Relaxed structures from a DFT study of these cases:
- H2 adsorbed on methylated amorphous SiO2 (a model of SiOCH), with 2.8 Si-CH3 and 1.4 OH per nm², carrying the product of O-H* + MoCl5 → O-MoCl4* + HCl
- the reaction MoCl4* + H2 → MoHCl3* + HCl on methylated amorphous SiO2 (a model of SiOCH), with 2.8 Si-CH3 and 1.4 OH per nm², carrying the product of O-H* + MoCl5 → O-MoCl4* + HCl

They can include metastable forms and reference structures, such as a clean host or a free molecule. Learned potentials proposed many of the starting structures, and made any amorphous part.

A slab (C4Cl4H19MoO56Si29, net moment 1 μB), relaxed in r2SCAN+rVV10 with the first 34 atoms held:
113
Lattice="12.0481 0 0 -0.1842 12.0409 0 0 0 27.5" pbc="T T F"
H 6.495 8.504 6
H 1.397 2.37 6.221
H 5.891 4.253 6.189
H 11.44 11.547 6.236
O 0.269 11.59 6.618
O 0.771 2.226 6.933
O 8.161 3.645 7.092
H 10.634 4.226 7.212
Si 6.606 3.958 7.436
Si 6.571 8.685 7.449
Si 0.771 0.764 7.654
O 7.192 10.182 7.744
H 2.94 4.14 7.884
Si 9.444 3.98 8.027
O 5.941 2.668 8.148
O 7.549 7.546 8.092
O 5.076 8.57 8.086
O 2.237 0.405 8.21
O 6.488 5.182 8.481
O 9.145 0.083 8.704
O 11.695 0.874 8.784
O 9.067 5.368 8.81
O 3.884 10.753 8.875
O 9.703 2.679 8.951
Si 7.654 6.183 8.968
Si 7.948 10.878 9
Si 3.326 0.06 9.346
Si 10.2 1.178 9.301
Si 4.285 9.267 9.312
O 8.806 9.659 9.647
O 2.968 8.441 9.835
O 6.863 11.426 10.101
O 5.329 9.28 10.562
O 2.308 11.819 10.685
Si 3.017 4.299 9.33
O 3.015 5.893 9.465
O 4.472 1.164 9.661
Si 5.365 2.514 9.667
O 4.385 3.745 9.991
O 1.804 3.592 10.146
O 7.31 6.462 10.517
Si 2.851 7.022 10.579
O 6.539 2.623 10.801
O 10.33 1.096 10.905
Si 9.203 9.478 11.212
O 1.408 6.787 11.282
O 11.732 3.274 11.544
O 10.683 10.025 11.478
O 4.138 7.031 11.58
Si 1.308 3.317 11.665
O 9.018 7.967 11.72
Si 7.093 11.467 11.715
Si 10.468 2.353 11.913
O 9.036 3.16 11.869
Si 4.968 8.401 11.919
Si 7.573 2.413 12.032
Si 7.673 7.089 11.956
Si 2.009 0.289 12.136
O 7.939 0.849 12.062
O 8.186 10.359 12.096
O 1.959 1.924 12.213
O 0.317 11.823 12.344
O 6.41 7.968 12.516
O 1.704 4.574 12.637
Si 1.164 6.12 12.749
O 5.868 11.265 12.745
Si 11.44 10.591 12.784
O 3.974 9.249 12.864
O 7.998 5.963 13.04
O 11.705 6.109 13.347
O 0.254 9.343 13.314
O 2.739 11.613 13.262
O 10.761 1.828 13.41
O 7.053 2.765 13.526
H 9.196 3.901 13.724
O 1.938 7.174 13.728
O 10.39 11.245 13.871
Si 3.352 10.274 13.962
Si 10.25 0.695 14.422
Si 1.135 8.464 14.363
Si 5.96 11.248 14.414
O 9.146 4.262 14.618
Si 8.499 5.767 14.584
H 7.047 9.123 14.746
H 8.278 10.374 14.728
O 8.741 1.021 14.824
O 6.198 0.737 14.917
Si 7.332 1.887 14.909
Si 11.31 6.446 14.935
O 9.722 6.788 14.949
O 2.261 9.494 14.88
O 4.531 10.704 14.949
C 7.272 10.142 15.065
O 0.078 7.808 15.389
H 6.229 5.484 15.457
H 11.425 4.124 15.735
C 7.109 6.06 15.744
H 6.84 7.118 15.722
O 11.148 0.869 15.814
H 0.885 5.01 16.041
C 11.842 5.082 16.041
H 7.253 10.17 16.158
C 7.202 2.783 16.496
H 6.281 3.365 16.545
H 8.051 3.427 16.7
H 7.372 5.81 16.772
H 11.531 5.276 17.069
Cl 11.276 10.225 17.211
H 7.152 2.023 17.28
Mo 11.091 0.434 17.562
Cl 10.659 2.573 18.344
Cl 8.911 11.88 18.454
Cl 0.993 0.506 18.69

A slab (C4Cl4H21MoO56Si29, net moment 1 μB), relaxed in r2SCAN+rVV10 with the first 34 atoms held:
115
Lattice="12.0481 0 0 -0.1842 12.0409 0 0 0 27.5" pbc="T T F"
H 6.495 8.504 6
H 1.397 2.37 6.221
H 5.891 4.253 6.189
H 11.44 11.547 6.236
O 0.269 11.59 6.618
O 0.771 2.226 6.933
O 8.161 3.645 7.092
H 10.634 4.226 7.212
Si 6.606 3.958 7.436
Si 6.571 8.685 7.449
Si 0.771 0.764 7.654
O 7.192 10.182 7.744
H 2.94 4.14 7.884
Si 9.444 3.98 8.027
O 5.941 2.668 8.148
O 7.549 7.546 8.092
O 5.076 8.57 8.086
O 2.237 0.405 8.21
O 6.488 5.182 8.481
O 9.145 0.083 8.704
O 11.695 0.874 8.784
O 9.067 5.368 8.81
O 3.884 10.753 8.875
O 9.703 2.679 8.951
Si 7.654 6.183 8.968
Si 7.948 10.878 9
Si 3.326 0.06 9.346
Si 10.2 1.178 9.301
Si 4.285 9.267 9.312
O 8.806 9.659 9.647
O 2.968 8.441 9.835
O 6.863 11.426 10.101
O 5.329 9.28 10.562
O 2.308 11.819 10.685
Si 3.016 4.299 9.33
O 3.008 5.893 9.472
O 4.471 1.165 9.661
Si 5.364 2.515 9.669
O 4.386 3.748 9.989
O 1.806 3.59 10.146
O 7.31 6.462 10.517
Si 2.849 7.025 10.584
O 6.532 2.621 10.812
O 10.329 1.094 10.903
Si 9.206 9.479 11.211
O 1.408 6.793 11.295
O 11.729 3.279 11.534
O 10.688 10.022 11.476
O 4.138 7.034 11.583
Si 1.305 3.317 11.664
O 9.02 7.968 11.719
Si 7.096 11.467 11.715
Si 10.464 2.359 11.901
O 9.032 3.166 11.856
Si 4.968 8.404 11.922
Si 7.574 2.412 12.036
Si 7.675 7.091 11.955
Si 2.013 0.29 12.137
O 7.942 0.848 12.064
O 8.191 10.361 12.095
O 1.956 1.924 12.212
O 0.323 11.82 12.346
O 6.411 7.97 12.516
O 1.699 4.572 12.638
O 5.873 11.263 12.748
Si 1.165 6.118 12.759
Si 11.448 10.585 12.781
O 3.977 9.25 12.871
O 8.004 5.967 13.041
O 0.261 9.335 13.309
O 2.75 11.614 13.255
O 10.753 1.828 13.392
O 11.709 6.11 13.367
O 7.079 2.758 13.541
H 9.199 3.901 13.726
O 1.941 7.166 13.745
O 10.405 11.234 13.879
Si 3.357 10.28 13.968
Si 10.274 0.694 14.418
Si 1.142 8.464 14.365
Si 5.969 11.242 14.417
O 9.166 4.273 14.617
Si 8.504 5.771 14.583
H 7.056 9.113 14.749
H 8.283 10.369 14.72
O 8.772 1.012 14.844
O 6.224 0.728 14.925
Si 7.362 1.874 14.921
O 2.265 9.496 14.882
Si 11.31 6.458 14.95
O 9.721 6.797 14.96
O 4.539 10.705 14.953
C 7.281 10.133 15.064
O 0.075 7.826 15.398
H 6.238 5.456 15.452
H 11.424 4.14 15.75
C 7.107 6.049 15.739
H 6.82 7.102 15.71
O 11.232 0.911 15.751
H 0.873 5.028 16.093
C 11.83 5.097 16.072
H 7.267 10.168 16.156
C 7.238 2.767 16.511
Cl 2.056 0.669 16.573
H 6.314 3.342 16.574
H 8.084 3.419 16.705
H 7.37 5.809 16.77
H 11.496 5.289 17.094
Mo 11.926 0.397 17.329
H 7.205 2.002 17.29
Cl 0.15 10.281 17.739
Cl 9.797 0.061 18.216
Cl 0.267 1.941 18.916
H 2.848 11.753 19.505
H 2.67 11.603 20.211

A slab (C4Cl4H21MoO56Si29, net moment 1 μB), relaxed in r2SCAN+rVV10 with the first 34 atoms held:
115
Lattice="12.0481 0 0 -0.1842 12.0409 0 0 0 27.5" pbc="T T F"
H 6.495 8.504 6
H 1.397 2.37 6.221
H 5.891 4.253 6.189
H 11.44 11.547 6.236
O 0.269 11.59 6.618
O 0.771 2.226 6.933
O 8.161 3.645 7.092
H 10.634 4.226 7.212
Si 6.606 3.958 7.436
Si 6.571 8.685 7.449
Si 0.771 0.764 7.654
O 7.192 10.182 7.744
H 2.94 4.14 7.884
Si 9.444 3.98 8.027
O 5.941 2.668 8.148
O 7.549 7.546 8.092
O 5.076 8.57 8.086
O 2.237 0.405 8.21
O 6.488 5.182 8.481
O 9.145 0.083 8.704
O 11.695 0.874 8.784
O 9.067 5.368 8.81
O 3.884 10.753 8.875
O 9.703 2.679 8.951
Si 7.654 6.183 8.968
Si 7.948 10.878 9
Si 3.326 0.06 9.346
Si 10.2 1.178 9.301
Si 4.285 9.267 9.312
O 8.806 9.659 9.647
O 2.968 8.441 9.835
O 6.863 11.426 10.101
O 5.329 9.28 10.562
O 2.308 11.819 10.685
Si 3.016 4.3 9.33
O 3.007 5.893 9.472
O 4.471 1.165 9.661
Si 5.365 2.515 9.669
O 4.386 3.748 9.989
O 1.806 3.59 10.146
O 7.31 6.461 10.518
Si 2.848 7.025 10.585
O 6.534 2.622 10.81
O 10.33 1.094 10.903
Si 9.204 9.477 11.211
O 1.408 6.794 11.297
O 11.729 3.28 11.536
O 10.687 10.018 11.474
O 4.137 7.033 11.583
Si 1.305 3.319 11.664
O 9.018 7.967 11.72
Si 7.096 11.467 11.716
Si 10.467 2.357 11.903
O 9.035 3.163 11.863
Si 4.968 8.404 11.921
Si 7.574 2.412 12.037
Si 7.674 7.089 11.957
Si 2.009 0.29 12.135
O 7.943 0.848 12.063
O 8.19 10.36 12.096
O 1.953 1.924 12.213
O 0.318 11.82 12.34
O 6.41 7.969 12.515
O 1.7 4.573 12.638
O 5.871 11.266 12.746
Si 1.164 6.119 12.762
Si 11.449 10.581 12.777
O 3.976 9.254 12.866
O 8 5.964 13.042
O 0.269 9.336 13.301
O 2.739 11.616 13.261
O 10.764 1.822 13.394
O 11.708 6.11 13.368
O 7.071 2.758 13.539
H 9.205 3.905 13.717
O 1.941 7.167 13.746
O 10.402 11.229 13.873
Si 3.354 10.279 13.963
Si 10.266 0.686 14.406
Si 1.14 8.466 14.367
Si 5.965 11.243 14.417
O 9.166 4.268 14.611
Si 8.505 5.767 14.585
H 7.05 9.111 14.719
H 8.278 10.366 14.745
O 8.767 1.012 14.83
O 6.222 0.729 14.925
Si 7.358 1.876 14.92
O 2.265 9.497 14.881
O 4.532 10.713 14.95
Si 11.309 6.461 14.953
O 9.719 6.796 14.956
C 7.268 10.124 15.062
O 0.069 7.833 15.395
H 6.243 5.442 15.462
C 7.111 6.039 15.745
H 6.819 7.091 15.717
O 11.215 0.884 15.763
H 11.417 4.146 15.774
H 0.877 5.029 16.082
C 11.835 5.106 16.076
H 7.232 10.132 16.154
C 7.247 2.761 16.514
H 6.311 3.313 16.601
H 8.083 3.428 16.697
H 7.379 5.801 16.775
H 11.52 5.308 17.102
H 7.248 1.991 17.291
Mo 11.453 0.578 17.503
Cl 0.157 10.538 17.635
Cl 1.495 1.397 17.967
Cl 9.302 11.603 18.132
Cl 10.653 2.422 18.612
H 0.144 0.154 20.59
H 11.347 11.855 20.625

A slab (C4Cl4H19MoO56Si29, net moment 1 μB), relaxed in r2SCAN+rVV10 with the first 34 atoms held:
113
Lattice="12.0481 0 0 -0.1842 12.0409 0 0 0 27.5" pbc="T T F"
H 6.495 8.504 6
H 1.397 2.37 6.221
H 5.891 4.253 6.189
H 11.44 11.547 6.236
O 0.269 11.59 6.618
O 0.771 2.226 6.933
O 8.161 3.645 7.092
H 10.634 4.226 7.212
Si 6.606 3.958 7.436
Si 6.571 8.685 7.449
Si 0.771 0.764 7.654
O 7.192 10.182 7.744
H 2.94 4.14 7.884
Si 9.444 3.98 8.027
O 5.941 2.668 8.148
O 7.549 7.546 8.092
O 5.076 8.57 8.086
O 2.237 0.405 8.21
O 6.488 5.182 8.481
O 9.145 0.083 8.704
O 11.695 0.874 8.784
O 9.067 5.368 8.81
O 3.884 10.753 8.875
O 9.703 2.679 8.951
Si 7.654 6.183 8.968
Si 7.948 10.878 9
Si 3.326 0.06 9.346
Si 10.2 1.178 9.301
Si 4.285 9.267 9.312
O 8.806 9.659 9.647
O 2.968 8.441 9.835
O 6.863 11.426 10.101
O 5.329 9.28 10.562
O 2.308 11.819 10.685
Si 3.016 4.299 9.33
O 3.007 5.893 9.472
O 4.471 1.165 9.661
Si 5.364 2.515 9.669
O 4.386 3.748 9.989
O 1.806 3.59 10.146
O 7.311 6.462 10.518
Si 2.849 7.025 10.584
O 6.531 2.621 10.812
O 10.329 1.094 10.903
Si 9.206 9.479 11.21
O 1.408 6.793 11.296
O 11.729 3.279 11.535
O 10.689 10.021 11.475
O 4.138 7.033 11.582
Si 1.305 3.316 11.664
O 9.02 7.968 11.719
Si 7.096 11.467 11.716
Si 10.464 2.359 11.901
O 9.032 3.165 11.856
Si 4.968 8.404 11.922
Si 7.574 2.412 12.037
Si 7.675 7.091 11.955
Si 2.013 0.29 12.138
O 7.942 0.848 12.064
O 8.192 10.361 12.095
O 1.955 1.924 12.213
O 0.324 11.818 12.348
O 6.412 7.97 12.515
O 1.699 4.572 12.638
O 5.874 11.262 12.747
Si 1.166 6.117 12.76
Si 11.448 10.584 12.781
O 3.976 9.25 12.87
O 8.003 5.967 13.041
O 0.26 9.333 13.309
O 2.751 11.614 13.255
O 10.753 1.827 13.392
O 11.709 6.109 13.368
O 7.08 2.758 13.542
H 9.198 3.9 13.723
O 1.941 7.166 13.745
O 10.403 11.233 13.877
Si 3.357 10.28 13.968
Si 10.275 0.693 14.416
Si 1.142 8.464 14.366
Si 5.969 11.241 14.417
O 9.17 4.273 14.614
Si 8.505 5.77 14.583
H 7.062 9.113 14.744
H 8.285 10.373 14.727
O 8.773 1.011 14.845
O 6.224 0.727 14.923
Si 7.362 1.872 14.921
O 2.264 9.496 14.881
Si 11.31 6.458 14.951
O 9.722 6.797 14.961
O 4.54 10.704 14.953
C 7.281 10.133 15.064
O 0.076 7.825 15.4
H 6.245 5.44 15.459
O 11.235 0.905 15.749
C 7.108 6.044 15.74
H 6.81 7.093 15.702
H 11.421 4.139 15.753
H 0.873 5.024 16.089
C 11.831 5.096 16.072
H 7.261 10.162 16.157
C 7.242 2.763 16.513
Cl 2.064 0.686 16.566
H 6.31 3.325 16.588
H 8.081 3.426 16.699
H 7.375 5.815 16.772
H 11.502 5.291 17.095
Mo 11.938 0.412 17.328
H 7.227 1.996 17.291
Cl 0.175 10.302 17.764
Cl 9.818 0.077 18.232
Cl 0.275 1.98 18.895

A slab (C4Cl3H20MoO56Si29, net moment 1 μB), relaxed in r2SCAN+rVV10 with the first 34 atoms held:
113
Lattice="12.0481 0 0 -0.1842 12.0409 0 0 0 27.5" pbc="T T F"
H 6.495 8.504 6
H 1.397 2.37 6.221
H 5.891 4.253 6.189
H 11.44 11.547 6.236
O 0.269 11.59 6.618
O 0.771 2.226 6.933
O 8.161 3.645 7.092
H 10.634 4.226 7.212
Si 6.606 3.958 7.436
Si 6.571 8.685 7.449
Si 0.771 0.764 7.654
O 7.192 10.182 7.744
H 2.94 4.14 7.884
Si 9.444 3.98 8.027
O 5.941 2.668 8.148
O 7.549 7.546 8.092
O 5.076 8.57 8.086
O 2.237 0.405 8.21
O 6.488 5.182 8.481
O 9.145 0.083 8.704
O 11.695 0.874 8.784
O 9.067 5.368 8.81
O 3.884 10.753 8.875
O 9.703 2.679 8.951
Si 7.654 6.183 8.968
Si 7.948 10.878 9
Si 3.326 0.06 9.346
Si 10.2 1.178 9.301
Si 4.285 9.267 9.312
O 8.806 9.659 9.647
O 2.968 8.441 9.835
O 6.863 11.426 10.101
O 5.329 9.28 10.562
O 2.308 11.819 10.685
Si 3.016 4.299 9.331
O 3.01 5.893 9.47
O 4.472 1.165 9.661
Si 5.366 2.515 9.669
O 4.385 3.747 9.99
O 1.805 3.593 10.148
O 7.308 6.462 10.517
Si 2.849 7.024 10.583
O 6.537 2.623 10.807
O 10.331 1.094 10.904
Si 9.204 9.476 11.211
O 1.409 6.792 11.293
O 11.731 3.275 11.542
O 10.687 10.018 11.469
O 4.137 7.033 11.582
Si 1.306 3.319 11.666
O 9.018 7.966 11.72
Si 7.095 11.466 11.715
Si 10.47 2.351 11.913
O 9.038 3.159 11.869
Si 4.968 8.403 11.92
Si 7.575 2.411 12.036
Si 7.672 7.09 11.956
Si 2.009 0.291 12.134
O 7.942 0.847 12.06
O 8.188 10.358 12.095
O 1.958 1.925 12.214
O 0.318 11.823 12.337
O 6.41 7.97 12.516
O 1.7 4.575 12.64
O 5.871 11.266 12.746
Si 1.164 6.121 12.759
Si 11.446 10.585 12.773
O 3.974 9.252 12.865
O 7.995 5.963 13.04
O 0.268 9.34 13.296
O 2.739 11.617 13.261
O 10.769 1.821 13.406
O 11.706 6.113 13.362
O 7.066 2.757 13.535
H 9.202 3.905 13.718
O 1.939 7.171 13.743
O 10.396 11.231 13.862
Si 3.353 10.279 13.962
Si 10.271 0.684 14.421
Si 1.137 8.47 14.362
Si 5.964 11.245 14.416
O 9.159 4.269 14.612
Si 8.5 5.768 14.582
H 7.042 9.112 14.733
H 8.276 10.362 14.722
O 8.759 1.006 14.822
O 6.214 0.731 14.926
Si 7.355 1.875 14.914
Si 11.304 6.464 14.945
O 9.715 6.799 14.948
O 2.261 9.501 14.881
O 4.531 10.71 14.949
C 7.27 10.128 15.06
O 0.067 7.834 15.389
H 6.232 5.472 15.456
C 7.11 6.048 15.747
H 6.838 7.106 15.733
O 11.184 0.846 15.799
H 11.412 4.151 15.773
H 0.871 5.038 16.077
C 11.829 5.112 16.071
H 7.252 10.151 16.152
C 7.247 2.769 16.505
H 6.34 3.37 16.566
H 8.111 3.396 16.704
H 7.376 5.791 16.772
H 11.511 5.32 17.095
H 7.19 2.006 17.286
Mo 11.039 0.431 17.555
Cl 11.62 10.321 17.59
Cl 8.863 11.787 18.403
H 0.378 0.575 18.461
Cl 10.753 2.475 18.553
